Relaxed structures from a DFT study of the reaction Si-H + H2O → Si-OH + H2 of one molecule with one Si-H bond in hydrogenated amorphous silicon carbonitride (SiCN:H) with 39% H (modelled as Si36N22C28H54)

They can include metastable forms, forms that only their symmetry keeps from distorting, and reference structures, such as a clean host or a free molecule. Many lattices were held, and may come from another functional. Learned potentials proposed many of the starting structures, and made any amorphous part.

A cell of the film with the gas or its products, at a minimum along the reaction's path (28 C, 56 H, 22 N, 1 O and 36 Si atoms), relaxed in r2SCAN+rVV10:
143
Lattice="11.5693 0.2679 -0.4327 0.2692 11.4984 0.0281 -0.4302 0.0328 11.6362" pbc="T T T"
Si 4.594 1.41 -0.137
H 5.587 7.998 0.025
C 7.889 11.137 0.168
H 8.285 3.472 0.334
Si 8.83 1.059 0.363
N 4.975 3.058 0.447
C 5.407 6.992 0.422
H 0.41 3.533 0.618
H 0.51 5.436 0.659
C 0.198 2.488 0.83
H 11.43 8.527 0.767
H 3.577 9.814 0.758
C 8.028 2.667 1.041
Si 3.428 3.749 1
Si 3.688 6.863 1.138
H 4.799 10.89 1.131
Si 1.779 1.58 1.243
H 11.033 2.781 1.201
H 6.143 6.791 1.208
H 8.198 7.963 1.157
C 0.745 8.908 1.177
Si 0.366 10.737 1.245
C 5.066 0.326 1.293
C 10.183 0.362 1.604
Si 6.29 3.151 1.611
O 9.065 7.83 1.564
H 10.729 1.256 1.936
Si 6.992 11.1 1.87
N 1.798 11.49 1.896
H 8.597 2.919 1.954
H 6.446 4.581 1.993
C 3.376 5.266 2.018
H 9.227 8.622 2.102
C 2.917 2.475 2.326
H 4.068 8.987 2.368
H 11.563 6.933 2.475
H 4.29 5.114 2.62
C 3.476 8.083 2.554
Si 4.323 1.314 2.66
Si 1.66 8.496 2.762
N 6.296 9.843 2.905
N 7.803 0.432 3.021
N 5.733 2.278 3.031
H 6.889 9.059 3.185
Si 9.701 11.347 3.283
C 0.914 6.943 3.433
H 9.648 9.851 3.36
Si 2.123 5.533 3.484
Si 2.127 11.38 3.575
H 5.64 6.803 3.724
N 1.465 9.826 3.873
C 3.662 0.135 3.965
Si 2.098 2.706 3.963
N 1.151 4.156 3.965
Si 6.884 1.494 4.056
Si 4.306 7.367 4.1
N 1.051 1.31 4.193
H 7.357 3.669 4.306
Si 5.353 10.428 4.302
H 0.646 7.073 4.492
N 7.737 2.815 4.716
H 10.775 5.767 4.74
N 3.344 5.962 4.707
N 10.283 0.275 4.819
H 1.196 9.537 4.801
Si 11.389 1.63 4.958
N 10.51 3.13 4.972
H 5.456 4.459 5.033
C 5.923 0.427 5.223
C 4.76 8.848 5.23
Si -0.01 4.262 5.301
H 9.568 8.67 5.326
Si 4.173 1.111 5.525
C 3.238 2.819 5.499
Si 4.072 4.581 5.559
H 8.586 5.632 5.596
H 3.885 9.146 5.827
Si 8.97 3.177 5.85
H 5.528 8.508 5.944
H 8.363 9.817 5.938
H 6.523 0.266 6.125
C 9.346 9.371 6.138
H 1.547 10.187 6.288
Si 10.674 10.674 6.288
C 8.676 4.925 6.429
H 0.814 8.563 6.375
N 0.948 4.253 6.747
C 0.811 9.567 6.822
N 0.751 1.489 6.858
Si 1.918 2.822 6.933
H 1.5 5.102 6.883
N 3.829 0.334 7.015
H 7.735 4.954 6.993
H 9.474 5.281 7.09
H 9.274 8.793 7.065
H 4.527 10.907 7.075
N 8.542 2.144 7.237
N 4.079 4.986 7.238
H 7.583 2.491 7.385
H 4.184 5.961 7.501
H 5.513 2.953 8.039
H 7.194 11.051 8.023
C 10.648 11.545 7.975
Si 0.348 0.883 8.412
Si 4.33 3.778 8.448
H 2.908 8.693 8.364
Si 8.826 0.967 8.478
C 2.83 2.661 8.546
Si 1.688 9.55 8.47
Si 3.312 0.826 8.563
H 0.748 6.115 8.788
N 7.77 11.375 8.795
H 11.257 5.055 8.859
C 2.069 11.31 8.956
H 9.297 8.659 9.243
H 10.876 6.741 9.302
H 5.594 1.161 9.389
Si 10.927 10.395 9.501
N 0.202 2.212 9.59
C 0.115 5.747 9.6
H 4.656 4.454 9.72
N 0.642 8.931 9.738
C 4.687 0.748 9.838
H 6.68 9.317 9.926
C 9.428 9.409 10.04
Si 1.799 2.74 10.116
H 8.532 2.701 10.144
H 5.184 11.187 10.062
C 9.011 1.714 10.236
Si 7.8 10.275 10.175
Si 10.813 1.877 10.503
H 3.6 9.506 10.705
Si 1.926 11.31 10.786
H 9.674 8.844 10.945
N 2.02 4.117 11.18
Si 1.069 5.577 11.177
C 0.063 11.333 11.15
H 6.359 0.215 11.3
C 2.328 1.422 11.32
H 5.131 6.301 11.25
Si 1.389 8.563 11.301
C 2.778 9.773 11.379
N 2.033 6.976 11.505

A cell of the film with the gas or its products, at a minimum along the reaction's path (28 C, 56 H, 22 N, 1 O and 36 Si atoms), relaxed in r2SCAN+rVV10:
143
Lattice="11.5693 0.2679 -0.4327 0.2692 11.4984 0.0281 -0.4302 0.0328 11.6362" pbc="T T T"
C 7.92 11.162 0.122
Si 8.862 1.077 0.323
H 8.319 3.494 0.295
C 5.416 6.987 0.341
N 5.008 3.081 0.405
H 0.447 3.549 0.575
H 0.52 5.451 0.578
H 11.462 8.55 0.713
H 3.611 9.83 0.71
C 0.232 2.504 0.786
C 8.061 2.689 1.002
Si 3.457 3.764 0.956
Si 3.715 6.876 1.09
H 6.186 7.033 1.118
C 0.776 8.931 1.129
H 4.832 10.91 1.081
C 5.099 0.345 1.245
Si 1.812 1.594 1.197
H 11.067 2.794 1.156
Si 0.394 10.761 1.201
C 10.215 0.381 1.562
Si 6.321 3.165 1.572
Si 7.023 11.104 1.826
H 10.757 1.274 1.903
H 8.627 2.934 1.92
N 1.831 11.504 1.851
H 6.479 4.602 1.955
C 3.398 5.282 1.974
C 2.948 2.489 2.28
H 4.097 9 2.324
H 11.613 6.93 2.372
C 3.5 8.097 2.505
Si 4.355 1.326 2.615
H 4.312 5.131 2.577
Si 1.689 8.515 2.714
N 6.332 9.855 2.858
N 7.837 0.45 2.971
N 5.761 2.296 2.99
H 9.062 7.103 3.022
H 7.637 6.515 3.111
H 6.935 9.062 3.108
Si 9.729 11.337 3.235
O 8.171 7.288 3.347
H 9.679 9.85 3.302
Si 2.147 5.543 3.437
C 0.936 6.954 3.37
Si 2.16 11.393 3.531
H 5.632 6.782 3.665
N 1.495 9.838 3.828
C 3.695 0.144 3.918
Si 2.126 2.717 3.916
N 1.173 4.167 3.913
Si 6.918 1.503 4.005
N 1.08 1.321 4.148
Si 4.321 7.381 4.053
Si 5.394 10.433 4.248
H 7.263 3.678 4.384
H 0.627 7.078 4.417
N 7.761 2.834 4.668
H 10.794 5.771 4.685
N 3.355 5.979 4.666
N 10.312 0.285 4.775
H 1.198 9.558 4.75
N 10.536 3.139 4.922
H 5.472 4.491 4.972
C 5.954 0.438 5.174
C 4.803 8.852 5.18
Si -0.154 1.369 5.344
Si 0.016 4.267 5.252
H 9.533 8.714 5.268
Si 4.206 1.12 5.476
C 3.266 2.833 5.451
Si 4.09 4.597 5.512
H 8.619 5.667 5.573
Si 8.997 3.194 5.802
H 3.94 9.146 5.797
H 5.587 8.504 5.871
H 8.377 9.836 5.984
H 6.557 0.28 6.076
C 9.369 9.388 6.115
H 1.575 10.194 6.24
Si 10.699 10.687 6.244
H 0.839 8.572 6.334
C 8.704 4.939 6.389
N 0.975 4.266 6.695
N 0.779 1.504 6.811
H 1.526 5.116 6.828
C 0.838 9.579 6.777
Si 1.946 2.835 6.885
N 3.859 0.347 6.968
H 7.763 4.963 6.953
H 9.349 8.778 7.025
H 4.562 10.923 7.03
H 9.502 5.278 7.06
N 8.578 2.163 7.194
N 4.11 5.001 7.19
H 7.614 2.5 7.336
H 4.228 5.974 7.454
C 10.679 11.562 7.932
H 5.541 2.961 7.979
H 7.248 11.053 7.972
H 2.936 8.708 8.323
Si 0.377 0.899 8.367
Si 8.859 0.986 8.435
Si 4.363 3.787 8.396
Si 1.716 9.566 8.424
Si 3.343 0.841 8.516
C 2.859 2.677 8.497
H 0.812 6.141 8.724
H 11.319 5.072 8.771
N 7.802 11.396 8.752
C 2.1 11.326 8.91
H 10.925 6.755 9.216
H 9.321 8.681 9.196
H 5.625 1.177 9.338
N 0.234 2.229 9.544
C 0.168 5.764 9.524
Si 10.956 10.415 9.456
H 4.697 4.458 9.667
N 0.669 8.948 9.693
C 4.718 0.768 9.791
H 6.706 9.342 9.876
C 9.453 9.428 9.994
H 5.216 11.208 10.019
H 8.563 2.722 10.101
Si 1.831 2.755 10.069
Si 7.824 10.297 10.134
C 9.042 1.735 10.194
Si 10.844 1.896 10.457
H 3.629 9.527 10.656
Si 1.958 11.328 10.74
H 9.713 8.861 10.894
N 2.051 4.134 11.132
Si 1.102 5.593 11.113
C 0.094 11.352 11.105
H 6.394 0.248 11.256
C 2.361 1.44 11.274
H 5.186 6.153 11.337
Si 1.42 8.582 11.252
C 2.808 9.79 11.333
H 5.083 7.922 11.364
Si 4.198 1.462 11.454
N 2.055 6.992 11.46

A cell of the film with the gas or its products, at a minimum along the reaction's path (28 C, 56 H, 22 N, 1 O and 36 Si atoms), relaxed in r2SCAN+rVV10:
143
Lattice="11.5693 0.2679 -0.4327 0.2692 11.4984 0.0281 -0.4302 0.0328 11.6362" pbc="T T T"
C 7.858 11.168 0.076
Si 8.804 1.08 0.278
H 8.265 3.493 0.264
C 5.352 6.965 0.254
N 4.949 3.049 0.354
H 0.388 3.535 0.534
H 3.543 9.8 0.643
C 0.169 2.492 0.741
H 11.402 8.532 0.686
H 0.603 5.407 0.799
Si 3.409 3.743 0.915
C 8.004 2.683 0.964
Si 3.661 6.86 1.021
H 6.128 6.911 1.026
H 4.761 10.882 1.047
H 11.003 2.791 1.109
C 0.713 8.92 1.089
C 5.031 0.318 1.2
Si 1.75 1.581 1.152
Si 0.327 10.754 1.151
C 10.16 0.396 1.515
Si 6.26 3.153 1.522
H 10.71 1.287 1.844
Si 6.964 11.092 1.778
N 1.765 11.491 1.805
H 8.565 2.927 1.885
H 6.4 4.586 1.9
C 3.357 5.269 1.92
C 2.891 2.472 2.236
H 4.068 8.979 2.257
H 11.552 6.933 2.412
C 3.469 8.079 2.443
H 4.28 5.137 2.513
Si 4.298 1.31 2.567
Si 1.662 8.502 2.658
N 6.273 9.844 2.82
N 7.772 0.425 2.934
N 5.705 2.276 2.939
H 6.95 9.144 3.136
H 10.38 9.224 3.082
O 9.537 9.693 3.159
Si 9.663 11.349 3.17
Si 2.112 5.532 3.387
C 0.909 6.956 3.351
Si 2.106 11.384 3.481
H 5.629 6.798 3.624
N 1.459 9.819 3.785
C 3.636 0.136 3.874
Si 2.072 2.707 3.872
N 1.129 4.162 3.866
Si 6.858 1.492 3.963
Si 4.298 7.366 3.996
N 1.025 1.311 4.102
H 7.297 3.672 4.232
Si 5.33 10.43 4.21
H 0.666 7.087 4.417
N 7.708 2.821 4.615
H 10.741 5.763 4.608
N 3.33 5.963 4.609
N 10.236 0.29 4.713
H 1.404 9.493 4.74
Si 11.353 1.633 4.858
N 10.481 3.139 4.87
H 5.435 4.454 4.945
C 5.891 0.435 5.137
C 4.738 8.845 5.134
Si -0.036 4.265 5.197
Si 4.142 1.114 5.433
C 3.207 2.825 5.409
H 9.348 8.691 5.394
Si 4.05 4.581 5.467
H 8.595 5.661 5.52
Si 8.94 3.188 5.749
H 3.866 9.132 5.74
H 5.511 8.504 5.841
H 8.263 10.016 5.806
H 6.486 0.28 6.044
C 9.175 9.49 6.117
H 0.774 8.645 6.211
H 1.425 10.312 6.205
Si 10.591 10.705 6.197
C 8.65 4.932 6.337
H 10.914 7.054 6.432
N 0.918 4.277 6.65
C 0.738 9.618 6.714
N 0.711 1.507 6.764
Si 1.881 2.835 6.841
H 1.484 5.122 6.759
N 3.786 0.335 6.919
H 7.694 4.965 6.875
H 9.434 5.256 7.031
H 11.142 7.445 7.022
H 4.488 10.91 6.983
N 8.508 2.166 7.143
N 4.052 4.988 7.146
H 8.992 9.042 7.098
H 7.546 2.509 7.282
H 4.158 5.962 7.411
H 5.477 2.947 7.941
H 7.193 11.05 7.924
C 10.606 11.575 7.888
H 2.842 8.697 8.236
Si 0.308 0.901 8.319
Si 8.788 0.997 8.393
Si 4.299 3.776 8.354
Si 1.629 9.562 8.357
Si 3.27 0.829 8.468
C 2.793 2.667 8.455
N 7.733 11.405 8.71
H 0.347 5.523 8.807
C 2.024 11.316 8.857
H 9.254 8.655 9.183
H 5.552 1.156 9.29
H 10.847 6.822 9.342
H 10.709 5.046 9.412
Si 10.88 10.411 9.402
N 0.171 2.224 9.502
H 4.631 4.447 9.627
N 0.586 8.931 9.63
C 4.646 0.745 9.741
C -0.158 5.618 9.774
H 6.636 9.349 9.829
Si 1.767 2.746 10.029
C 9.381 9.428 9.957
H 5.144 11.184 9.964
C 8.977 1.743 10.149
H 8.505 2.734 10.064
Si 7.754 10.303 10.089
Si 10.78 1.888 10.41
H 3.547 9.504 10.584
Si 1.887 11.312 10.687
H 9.642 8.89 10.874
N 1.989 4.113 11.106
C 0.025 11.34 11.055
H 6.338 0.264 11.213
C 2.294 1.42 11.228
Si 1.012 5.55 11.199
H 5.079 6.176 11.183
Si 1.342 8.561 11.191
C 2.732 9.767 11.268
Si 4.131 1.433 11.406
N 1.974 6.971 11.407
H 5.052 7.942 11.351

A cell of the film after the reaction, with the volatile product taken out (28 C, 54 H, 22 N, 1 O and 36 Si atoms), relaxed in r2SCAN+rVV10:
141
Lattice="11.5693 0.2679 -0.4327 0.2692 11.4984 0.0281 -0.4302 0.0328 11.6362" pbc="T T T"
C 7.847 11.168 0.086
Si 8.793 1.08 0.288
H 8.247 3.492 0.269
C 5.347 6.965 0.287
N 4.934 3.058 0.364
H 0.389 3.543 0.529
H 0.441 5.439 0.527
C 0.163 2.502 0.747
H 11.395 8.536 0.691
H 3.531 9.822 0.673
Si 3.388 3.75 0.915
C 7.989 2.683 0.972
Si 3.651 6.86 1.044
H 10.995 2.808 1.114
H 6.119 6.911 1.062
C 0.703 8.926 1.104
H 4.757 10.888 1.051
C 5.022 0.325 1.209
Si 1.738 1.585 1.162
Si 0.317 10.76 1.164
C 10.149 0.398 1.529
Si 6.245 3.156 1.533
Si 6.953 11.096 1.788
N 1.756 11.494 1.816
H 10.696 1.292 1.858
H 8.551 2.93 1.891
H 6.389 4.588 1.915
C 3.334 5.268 1.931
C 2.878 2.477 2.243
H 4.052 8.98 2.276
H 11.546 6.922 2.373
H 4.251 5.12 2.529
C 3.452 8.081 2.462
Si 4.284 1.313 2.576
Si 1.645 8.502 2.672
N 6.259 9.845 2.826
N 7.761 0.428 2.946
N 5.691 2.278 2.95
H 6.935 9.143 3.14
H 10.341 9.209 3.068
O 9.507 9.689 3.166
Si 9.65 11.344 3.182
C 0.885 6.949 3.342
Si 2.091 5.531 3.398
Si 2.091 11.383 3.493
H 5.608 6.794 3.641
N 1.436 9.82 3.797
C 3.622 0.135 3.882
Si 2.056 2.706 3.88
N 1.11 4.159 3.876
Si 6.845 1.493 3.974
Si 4.278 7.365 4.013
N 1.01 1.309 4.111
H 7.284 3.672 4.246
Si 5.317 10.429 4.217
H 0.607 7.07 4.399
N 7.692 2.821 4.631
H 10.735 5.765 4.646
N 3.308 5.963 4.622
N 10.231 0.271 4.729
H 1.331 9.499 4.749
Si 11.34 1.623 4.87
N 10.467 3.129 4.881
H 5.415 4.458 4.95
C 5.88 0.431 5.144
C 4.723 8.847 5.146
Si -0.051 4.259 5.212
Si 4.132 1.11 5.442
C 3.195 2.82 5.415
H 9.46 8.62 5.412
Si 4.032 4.58 5.476
H 8.553 5.645 5.513
H 3.851 9.139 5.75
Si 8.928 3.183 5.762
H 5.495 8.507 5.855
H 8.288 9.857 5.864
H 6.479 0.273 6.048
C 9.246 9.402 6.144
H 1.458 10.211 6.213
Si 10.602 10.683 6.213
C 8.642 4.933 6.341
H 0.742 8.572 6.29
N 0.905 4.252 6.658
C 0.738 9.572 6.746
N 0.703 1.49 6.772
Si 1.873 2.82 6.846
H 1.458 5.1 6.794
N 3.78 0.33 6.929
H 7.704 4.965 6.909
H 9.445 5.279 7.002
H 4.487 10.907 6.992
H 9.126 8.935 7.126
N 8.5 2.158 7.153
N 4.038 4.985 7.155
H 7.537 2.497 7.292
H 4.16 5.957 7.42
H 5.466 2.938 7.932
H 7.178 11.049 7.936
C 10.6 11.563 7.899
Si 0.3 0.892 8.33
H 2.845 8.693 8.279
Si 8.781 0.989 8.402
Si 4.292 3.767 8.356
Si 1.627 9.555 8.388
Si 3.265 0.824 8.478
C 2.786 2.66 8.459
H 11.26 5.069 8.714
H 0.768 6.13 8.68
N 7.726 11.397 8.719
C 2.019 11.313 8.872
H 10.874 6.754 9.156
H 9.254 8.649 9.214
H 5.545 1.16 9.301
Si 10.874 10.412 9.422
N 0.162 2.223 9.506
C 0.113 5.757 9.473
H 4.633 4.431 9.629
N 0.585 8.94 9.662
C 4.639 0.748 9.753
H 6.63 9.343 9.842
Si 1.76 2.744 10.031
C 9.376 9.429 9.981
H 5.141 11.189 9.98
H 8.493 2.728 10.068
Si 7.746 10.299 10.102
C 8.968 1.739 10.158
Si 10.771 1.894 10.42
H 3.549 9.514 10.619
Si 1.879 11.318 10.702
H 9.635 8.9 10.903
N 1.983 4.124 11.092
Si 1.031 5.582 11.07
C 0.017 11.347 11.069
H 6.328 0.265 11.223
C 2.284 1.428 11.237
H 5.078 6.176 11.216
Si 1.341 8.573 11.219
C 2.729 9.78 11.296
Si 4.122 1.441 11.416
N 1.977 6.984 11.426
H 5.048 7.942 11.385

A cell of the film after the reaction, with the volatile product taken out (28 C, 54 H, 22 N, 1 O and 36 Si atoms), relaxed in r2SCAN+rVV10:
141
Lattice="11.5693 0.2679 -0.4327 0.2692 11.4984 0.0281 -0.4302 0.0328 11.6362" pbc="T T T"
H 5.55 7.985 -0.111
C 7.912 11.187 0.139
Si 8.857 1.1 0.341
H 8.303 3.512 0.312
N 4.988 3.086 0.413
C 5.395 7.018 0.381
H 0.438 3.562 0.584
H 0.479 5.46 0.552
H 3.586 9.856 0.734
C 0.22 2.519 0.798
H 11.429 8.572 0.77
C 8.045 2.705 1.018
Si 3.442 3.777 0.971
Si 3.687 6.895 1.121
H 6.168 6.892 1.147
H 4.829 10.914 1.095
Si 1.797 1.604 1.21
H 11.054 2.815 1.167
C 0.752 8.941 1.175
Si 0.381 10.774 1.23
C 5.091 0.355 1.253
C 10.206 0.411 1.596
Si 6.3 3.184 1.579
Si 7.027 11.143 1.837
H 10.747 1.305 1.934
H 8.607 2.958 1.936
N 1.823 11.518 1.87
H 6.45 4.617 1.956
C 3.384 5.295 1.996
C 2.936 2.497 2.293
H 11.576 6.945 2.437
H 4.015 9.058 2.362
C 3.479 8.119 2.546
H 6.111 9.003 2.534
Si 4.342 1.334 2.625
H 4.297 5.139 2.598
Si 1.66 8.518 2.77
N 6.458 9.87 2.947
N 7.806 0.484 2.993
N 5.739 2.316 3
O 9.578 9.704 3.221
Si 9.689 11.354 3.237
C 0.918 6.953 3.41
H 8.671 9.384 3.373
Si 2.128 5.548 3.461
Si 2.16 11.395 3.551
H 5.633 6.824 3.693
C 3.695 0.144 3.929
Si 2.113 2.717 3.931
N 1.161 4.165 3.931
N 1.532 9.832 3.91
Si 6.892 1.541 4.024
Si 4.306 7.389 4.094
N 1.071 1.318 4.166
H 7.334 3.719 4.319
Si 5.414 10.444 4.286
H 0.633 7.083 4.463
H 0.699 9.781 4.487
N 7.735 2.861 4.698
H 10.776 5.759 4.698
N 3.347 5.981 4.687
N 10.575 11.754 4.802
Si 11.401 1.623 4.926
N 10.518 3.124 4.934
H 5.462 4.485 4.995
C 5.949 0.452 5.188
C 4.779 8.874 5.204
Si -0.003 4.259 5.264
Si 4.187 1.12 5.49
C 3.253 2.832 5.466
Si 4.082 4.596 5.53
H 9.495 8.631 5.493
H 8.62 5.662 5.601
Si 8.985 3.196 5.823
H 3.893 9.189 5.775
H 5.535 8.532 5.929
H 8.315 9.889 5.896
H 6.556 0.297 6.088
H 1.49 9.957 6.147
C 9.261 9.429 6.203
Si 10.653 10.674 6.277
C 8.716 4.942 6.421
H 0.654 8.457 6.466
N 0.955 4.255 6.709
N 0.762 1.496 6.825
H 1.499 5.108 6.847
C 0.751 9.497 6.812
Si 1.928 2.828 6.897
N 3.841 0.346 6.979
H 7.784 4.969 6.998
H 4.505 10.904 7.032
H 9.526 5.284 7.076
N 8.549 2.151 7.196
N 4.095 4.997 7.209
H 9.111 8.979 7.189
H 7.577 2.471 7.319
H 4.2 5.971 7.478
H 5.521 2.947 7.971
H 7.234 11.057 7.993
C 10.658 11.57 7.957
H 2.894 8.695 8.339
Si 0.359 0.897 8.381
Si 4.35 3.776 8.405
Si 1.671 9.553 8.433
Si 3.32 0.834 8.528
Si 8.84 0.995 8.456
C 2.842 2.672 8.509
H 0.877 6.191 8.732
N 7.784 11.406 8.775
C 2.076 11.316 8.92
H -0.178 4.825 9.145
H 10.948 6.759 9.169
H 5.601 1.175 9.344
H 9.317 8.659 9.273
C 0.209 5.786 9.498
Si 10.932 10.424 9.486
N 0.22 2.233 9.555
H 4.7 4.434 9.679
N 0.642 8.955 9.732
C 4.697 0.767 9.802
H 6.685 9.357 9.909
C 9.434 9.44 10.041
H 5.2 11.209 10.036
H 8.552 2.743 10.117
Si 1.816 2.76 10.081
C 9.028 1.754 10.209
Si 7.807 10.311 10.158
Si 10.83 1.908 10.472
H 3.598 9.52 10.681
Si 1.935 11.331 10.752
H 9.693 8.912 10.964
N 2.038 4.143 11.145
Si 1.09 5.605 11.115
C 0.074 11.363 11.13
H 6.392 0.282 11.273
C 2.342 1.444 11.284
H 5.112 6.267 11.266
Si 1.388 8.594 11.292
C 2.783 9.797 11.359
Si 4.178 1.469 11.46
N 2.032 7.005 11.493

A cell of the film after the gas was taken out (28 C, 54 H, 22 N and 36 Si atoms), relaxed in r2SCAN+rVV10:
140
Lattice="11.5693 0.2679 -0.4327 0.2692 11.4984 0.0281 -0.4302 0.0328 11.6362" pbc="T T T"
Si 4.595 1.412 -0.135
C 7.889 11.147 0.169
H 8.287 3.478 0.337
Si 8.832 1.063 0.369
N 4.974 3.061 0.449
C 5.385 6.954 0.377
H 0.414 3.534 0.623
H 0.49 5.435 0.637
C 0.2 2.49 0.834
H 11.433 8.532 0.778
H 3.579 9.813 0.758
C 8.029 2.673 1.044
Si 3.427 3.75 1.003
Si 3.688 6.859 1.135
H 4.799 10.894 1.133
Si 1.781 1.581 1.246
H 11.035 2.781 1.204
H 6.157 6.948 1.153
C 0.747 8.914 1.184
C 5.066 0.329 1.294
Si 0.365 10.744 1.251
C 10.184 0.367 1.609
Si 6.289 3.156 1.613
H 10.727 1.261 1.948
Si 6.994 11.099 1.87
N 1.801 11.491 1.9
H 8.595 2.923 1.96
H 6.442 4.588 1.991
C 3.373 5.267 2.021
C 2.918 2.476 2.328
H 4.078 8.984 2.365
H 11.577 6.93 2.478
H 4.29 5.116 2.619
C 3.482 8.082 2.55
Si 4.326 1.316 2.662
Si 1.669 8.5 2.767
N 6.293 9.848 2.907
N 7.803 0.435 3.019
N 5.733 2.283 3.034
H 6.886 9.06 3.172
H 9.645 9.84 3.349
Si 9.698 11.329 3.282
C 0.924 6.946 3.438
Si 2.129 5.532 3.489
Si 2.131 11.382 3.58
H 5.644 6.803 3.726
N 1.476 9.826 3.879
C 3.665 0.138 3.967
Si 2.099 2.707 3.966
N 1.152 4.158 3.967
Si 6.887 1.494 4.053
Si 4.311 7.368 4.1
N 1.052 1.31 4.196
H 7.324 3.671 4.338
Si 5.356 10.43 4.303
H 0.65 7.077 4.495
N 7.737 2.818 4.716
H 10.777 5.765 4.742
N 3.349 5.963 4.71
N 10.284 0.273 4.822
H 1.179 9.544 4.801
Si 11.388 1.627 4.959
N 10.511 3.13 4.973
H 5.459 4.46 5.039
C 5.925 0.43 5.224
C 4.76 8.85 5.23
Si -0.007 4.26 5.304
H 9.54 8.699 5.31
Si 4.176 1.112 5.527
C 3.239 2.821 5.502
Si 4.075 4.581 5.564
H 8.588 5.637 5.602
Si 8.971 3.179 5.849
H 3.881 9.147 5.822
H 5.524 8.511 5.948
H 8.354 9.818 6.001
H 6.527 0.27 6.126
C 9.344 9.372 6.151
H 1.546 10.181 6.291
Si 10.673 10.676 6.291
C 8.677 4.926 6.431
H 0.809 8.559 6.381
N 0.95 4.252 6.75
C 0.809 9.565 6.826
N 0.751 1.489 6.86
Si 1.919 2.821 6.935
H 1.503 5.101 6.885
N 3.829 0.334 7.016
H 7.737 4.954 6.996
H 9.476 5.278 7.093
H 9.31 8.765 7.063
H 4.527 10.907 7.076
N 8.545 2.147 7.237
N 4.08 4.986 7.243
H 7.581 2.485 7.378
H 4.194 5.96 7.507
H 5.512 2.947 8.032
H 7.201 11.052 8.023
C 10.648 11.548 7.979
Si 0.348 0.885 8.415
Si 4.332 3.773 8.448
H 2.904 8.691 8.373
Si 8.827 0.972 8.482
C 2.83 2.661 8.548
Si 1.684 9.55 8.474
Si 3.312 0.825 8.565
H 11.276 5.055 8.832
H 0.768 6.122 8.778
N 7.771 11.381 8.798
C 2.069 11.31 8.959
H 9.292 8.664 9.247
H 10.885 6.739 9.277
H 5.593 1.16 9.389
Si 10.925 10.401 9.504
N 0.203 2.213 9.592
C 0.127 5.747 9.582
H 4.666 4.443 9.721
N 0.637 8.932 9.743
C 4.686 0.749 9.84
H 6.674 9.328 9.921
C 9.422 9.414 10.043
Si 1.8 2.74 10.118
H 8.534 2.707 10.147
H 5.184 11.189 10.067
C 9.013 1.72 10.239
Si 7.792 10.283 10.18
Si 10.814 1.88 10.506
H 3.595 9.506 10.704
Si 1.926 11.311 10.789
H 9.683 8.851 10.944
N 2.018 4.118 11.181
Si 1.067 5.577 11.167
C 0.063 11.336 11.154
H 6.363 0.233 11.302
C 2.328 1.424 11.323
Si 1.386 8.565 11.304
H 5.129 6.131 11.35
H 5.074 7.901 11.423
C 2.776 9.773 11.382
N 2.021 6.975 11.51
